Relaxed structures: R-3m Bi3Se4(0001) on Pm-3m PdCu3(100)

5 cells of Bi3Se4(0001) on 6 of PdCu3(100), with [10-10] along [010]; the film is strained by +1.7% and −2.2% in the plane and +0.6% along its normal. The learned potential PET-MAD placed the film on the substrate, for up to three pairs of terminations. DFT then relaxed up to 6 Å on each side of the interface, with the rest of the substrate held and the rest of the film rigid, and the same atoms of each slab alone.

The interface (15 Bi, 72 Cu, 24 Pd and 20 Se atoms), relaxed in r2SCAN+rVV10:
131
Lattice="-7.3305 0 0 -3.6652 -10.9957 0 0 0 38.4" pbc="T T F"
Pd -7.333 -7.331 6.506
Pd -3.668 -7.331 6.506
Pd -7.333 -3.666 6.506
Pd -3.668 -3.666 6.506
Pd -3.668 -0.001 6.506
Pd -0.002 -0.001 6.506
Cu -9.164 -9.165 6.668
Cu -5.498 -9.165 6.668
Cu -5.498 -5.5 6.668
Cu -1.833 -5.5 6.668
Cu -5.498 -1.835 6.668
Cu -1.833 -1.835 6.668
Cu -7.329 -9.164 8.348
Cu -3.664 -9.164 8.348
Cu -9.165 -7.333 8.348
Cu -5.499 -7.333 8.348
Cu -7.329 -5.499 8.348
Cu -3.664 -5.499 8.348
Cu -5.499 -3.668 8.348
Cu -1.834 -3.668 8.348
Cu -7.329 -1.834 8.348
Cu -3.664 -1.834 8.348
Cu -5.499 -0.003 8.348
Cu -1.834 -0.003 8.348
Cu -9.164 -9.164 10.175
Cu -5.499 -9.164 10.175
Pd -7.33 -7.331 10.17
Pd -3.665 -7.331 10.17
Cu -5.499 -5.499 10.175
Cu -1.834 -5.499 10.175
Pd -7.33 -3.666 10.17
Pd -3.665 -3.666 10.17
Cu -5.499 -1.833 10.175
Cu -1.834 -1.833 10.175
Pd -3.665 -0.001 10.17
Pd 0 -0.001 10.17
Cu -7.33 -9.163 11.976
Cu -3.665 -9.163 11.976
Cu -9.163 -7.331 11.976
Cu -5.498 -7.331 11.976
Cu -7.33 -5.498 11.976
Cu -3.665 -5.498 11.976
Cu -5.498 -3.665 11.976
Cu -1.833 -3.665 11.976
Cu -7.33 -1.833 11.976
Cu -3.665 -1.833 11.976
Cu -5.498 0 11.976
Cu -1.833 0 11.976
Cu -9.163 -9.163 13.808
Cu -5.498 -9.163 13.808
Pd -7.33 -7.331 13.808
Pd -3.665 -7.331 13.808
Cu -5.498 -5.498 13.808
Cu -1.833 -5.498 13.808
Pd -7.33 -3.665 13.808
Pd -3.665 -3.665 13.808
Cu -5.498 -1.833 13.808
Cu -1.833 -1.833 13.808
Pd -3.665 0 13.808
Pd 0 0 13.808
Cu -7.329 -9.163 15.624
Cu -3.66 -9.16 15.635
Cu -9.165 -7.323 15.617
Cu -5.496 -7.326 15.637
Cu -7.336 -5.497 15.639
Cu -3.665 -5.491 15.629
Cu -5.497 -3.663 15.627
Cu -1.839 -3.666 15.63
Cu -7.329 -1.834 15.63
Cu -3.666 -1.841 15.632
Cu -5.497 -0.006 15.63
Cu -1.827 -0.001 15.619
Cu -9.154 -9.162 17.432
Cu -5.491 -9.16 17.424
Pd -7.355 -7.348 17.448
Cu -5.507 -5.49 17.426
Cu -1.829 -5.485 17.448
Cu -5.497 -1.841 17.445
Cu -1.838 -1.838 17.432
Pd -3.648 -0.003 17.437
Pd -3.638 -7.304 17.46
Pd -7.337 -3.654 17.456
Pd -3.674 -3.672 17.466
Pd -0.007 -0.005 17.45
Cu -9.114 -10.985 19.215
Cu -5.466 -7.326 19.216
Cu -7.334 -5.499 19.239
Cu -7.292 -9.186 19.311
Cu -3.646 -9.047 19.251
Cu -3.667 -5.554 19.321
Cu -5.542 -3.68 19.326
Cu -1.827 -3.654 19.314
Cu -7.344 -1.835 19.308
Cu -3.674 -1.849 19.304
Cu -1.847 -0.013 19.285
Cu -9.195 -7.314 19.369
Se -10.915 -10.849 20.77
Se -3.697 -3.728 20.826
Se -7.276 -7.307 20.863
Se -7.354 -3.652 21.002
Se -3.634 -0.085 20.976
Bi -3.958 -7.284 21.634
Bi -8.879 -8.728 22.871
Bi -9.052 -5.665 22.912
Bi -6.58 -1.788 22.887
Bi -5.388 -10.908 23.11
Se -10.462 -10.084 25.198
Se -6.8 -7.987 25.349
Se -6.836 -3.514 25.268
Se -3.17 -1.339 25.252
Se -3.196 -5.76 25.353
Bi -8.042 -10.162 26.852
Bi -4.377 -7.963 26.852
Bi -8.043 -5.764 26.852
Bi -4.377 -3.564 26.852
Bi -0.712 -1.365 26.852
Se -5.555 -10.161 28.494
Se -9.221 -7.962 28.494
Se -5.555 -5.762 28.494
Se -1.89 -3.563 28.494
Se -5.555 -1.364 28.494
Bi -10.384 -10.157 30.481
Bi -6.719 -7.958 30.481
Bi -3.054 -5.758 30.481
Bi -6.719 -3.559 30.481
Bi -3.054 -1.36 30.481
Se -7.926 -10.156 31.885
Se -4.261 -7.957 31.885
Se -7.926 -5.758 31.885
Se -4.261 -3.559 31.885
Se -0.595 -1.36 31.885

The strained slab of R-3m Bi3Se4(0001) alone (15 Bi and 20 Se atoms), relaxed in r2SCAN+rVV10:
35
Lattice="-7.3305 0 0 -3.6652 -10.9957 0 0 0 24" pbc="T T F"
Se -8.089 -10.124 7.024
Se -4.424 -7.926 7.024
Se -8.088 -5.726 7.022
Se -4.423 -3.526 7.023
Se -0.758 -1.327 7.023
Bi -5.658 -10.159 8.399
Bi -9.323 -7.959 8.398
Bi -5.657 -5.761 8.399
Bi -1.992 -3.562 8.399
Bi -5.657 -1.364 8.398
Se -10.454 -10.119 10.377
Se -6.789 -7.92 10.377
Se -3.123 -5.721 10.377
Se -6.789 -3.523 10.377
Se -3.123 -1.324 10.377
Bi -8.008 -10.141 11.999
Bi -4.343 -7.941 11.999
Bi -8.008 -5.742 11.999
Bi -4.343 -3.543 11.999
Bi -0.678 -1.344 11.999
Se -5.521 -10.139 13.64
Se -9.187 -7.94 13.64
Se -5.521 -5.741 13.64
Se -1.856 -3.542 13.64
Se -5.521 -1.343 13.64
Bi -10.35 -10.135 15.628
Bi -6.685 -7.936 15.628
Bi -3.02 -5.737 15.628
Bi -6.685 -3.538 15.628
Bi -3.02 -1.339 15.628
Se -7.892 -10.135 17.032
Se -4.226 -7.936 17.032
Se -7.892 -5.737 17.032
Se -4.226 -3.537 17.032
Se -0.561 -1.338 17.032

The interface (15 Bi, 72 Cu, 24 Pd and 20 Se atoms), relaxed in r2SCAN+rVV10:
131
Lattice="-7.3305 0 0 -3.6652 -10.9957 0 0 0 38.4" pbc="T T F"
Cu -7.335 -9.164 6.64
Cu -3.67 -9.164 6.64
Cu -9.167 -7.333 6.64
Cu -5.502 -7.333 6.64
Cu -7.335 -5.499 6.64
Cu -3.67 -5.499 6.64
Cu -5.502 -3.668 6.64
Cu -1.836 -3.668 6.64
Cu -7.335 -1.834 6.64
Cu -3.67 -1.834 6.64
Cu -5.502 -0.003 6.64
Cu -1.836 -0.003 6.64
Cu -9.168 -9.164 8.414
Cu -5.502 -9.164 8.414
Pd -7.334 -7.331 8.406
Pd -3.669 -7.331 8.406
Cu -5.502 -5.499 8.414
Cu -1.837 -5.499 8.414
Pd -7.334 -3.666 8.406
Pd -3.669 -3.666 8.406
Cu -5.502 -1.834 8.414
Cu -1.837 -1.834 8.414
Pd -3.669 -0.001 8.406
Pd -0.004 -0.001 8.406
Cu -7.339 -9.163 10.234
Cu -3.674 -9.163 10.234
Cu -9.166 -7.332 10.234
Cu -5.5 -7.332 10.234
Cu -7.339 -5.498 10.234
Cu -3.674 -5.498 10.234
Cu -5.5 -3.667 10.234
Cu -1.835 -3.667 10.234
Cu -7.339 -1.833 10.234
Cu -3.674 -1.833 10.234
Cu -5.5 -0.002 10.234
Cu -1.835 -0.002 10.234
Cu -9.163 -9.163 12.039
Cu -5.498 -9.163 12.039
Pd -7.33 -7.331 12.039
Pd -3.665 -7.331 12.039
Cu -5.498 -5.498 12.039
Cu -1.833 -5.498 12.039
Pd -7.33 -3.665 12.039
Pd -3.665 -3.665 12.039
Cu -5.498 -1.833 12.039
Cu -1.833 -1.833 12.039
Pd -3.665 0 12.039
Pd 0 0 12.039
Cu -7.33 -9.163 13.871
Cu -3.665 -9.163 13.871
Cu -9.163 -7.331 13.871
Cu -5.498 -7.331 13.871
Cu -7.33 -5.498 13.871
Cu -3.665 -5.498 13.871
Cu -5.498 -3.665 13.871
Cu -1.833 -3.665 13.871
Cu -7.33 -1.833 13.871
Cu -3.665 -1.833 13.871
Cu -5.498 0 13.871
Cu -1.833 0 13.871
Cu -9.159 -9.166 15.665
Cu -5.495 -9.169 15.692
Pd -7.335 -7.319 15.68
Pd -3.661 -7.322 15.678
Cu -5.499 -5.481 15.677
Cu -1.833 -5.486 15.687
Pd -7.341 -3.66 15.708
Pd -3.662 -3.654 15.707
Cu -5.497 -1.837 15.696
Cu -1.833 -1.843 15.688
Pd -7.332 -0.016 15.686
Pd -3.667 -0.006 15.694
Cu -7.347 -9.156 17.474
Cu -3.623 -9.177 17.457
Cu -9.15 -7.314 17.498
Cu -5.508 -7.299 17.456
Cu -7.34 -5.498 17.525
Cu -3.651 -5.487 17.494
Cu -5.518 -3.66 17.517
Cu -7.339 -1.83 17.545
Cu -3.651 -1.818 17.534
Cu -1.822 -0.056 17.515
Cu -5.516 -0.015 17.515
Cu -1.821 -3.65 17.574
Cu -5.436 -9.174 19.038
Cu -9.202 -9.116 19.18
Cu -5.511 -5.506 19.201
Cu -5.472 -1.815 19.223
Pd -3.69 -7.306 19.318
Cu -9.141 -5.54 19.265
Cu -1.843 -1.801 19.336
Pd -7.344 -10.943 19.408
Pd -7.274 -7.412 19.427
Pd -3.665 -3.679 19.406
Pd -10.981 -10.982 19.466
Pd -7.341 -3.667 19.494
Se -5.469 -3.489 21.225
Se -9.104 -10.335 21.312
Bi -6.311 -9.335 21.5
Bi -1.987 -3.776 21.498
Se -7.912 -6.433 21.639
Se -1.219 -0.956 21.63
Se -4.155 -7.273 21.731
Bi -6.163 -1.424 23.149
Bi -9.408 -8.174 23.291
Bi -5.757 -5.612 23.253
Se -10.727 -10.235 25.184
Se -6.992 -7.908 25.215
Se -3.321 -5.844 25.19
Se -7.096 -3.539 25.195
Se -3.45 -1.383 25.232
Bi -8.263 -10.178 26.786
Bi -4.597 -7.979 26.786
Bi -8.263 -5.78 26.786
Bi -4.597 -3.581 26.786
Bi -0.932 -1.382 26.786
Se -5.776 -10.177 28.427
Se -9.441 -7.978 28.427
Se -5.776 -5.779 28.427
Se -2.11 -3.579 28.427
Se -5.776 -1.38 28.427
Bi -10.604 -10.173 30.415
Bi -6.939 -7.974 30.415
Bi -3.274 -5.775 30.415
Bi -6.939 -3.575 30.415
Bi -3.274 -1.376 30.415
Se -8.146 -10.172 31.818
Se -4.481 -7.973 31.818
Se -8.146 -5.774 31.818
Se -4.481 -3.575 31.818
Se -0.816 -1.376 31.818
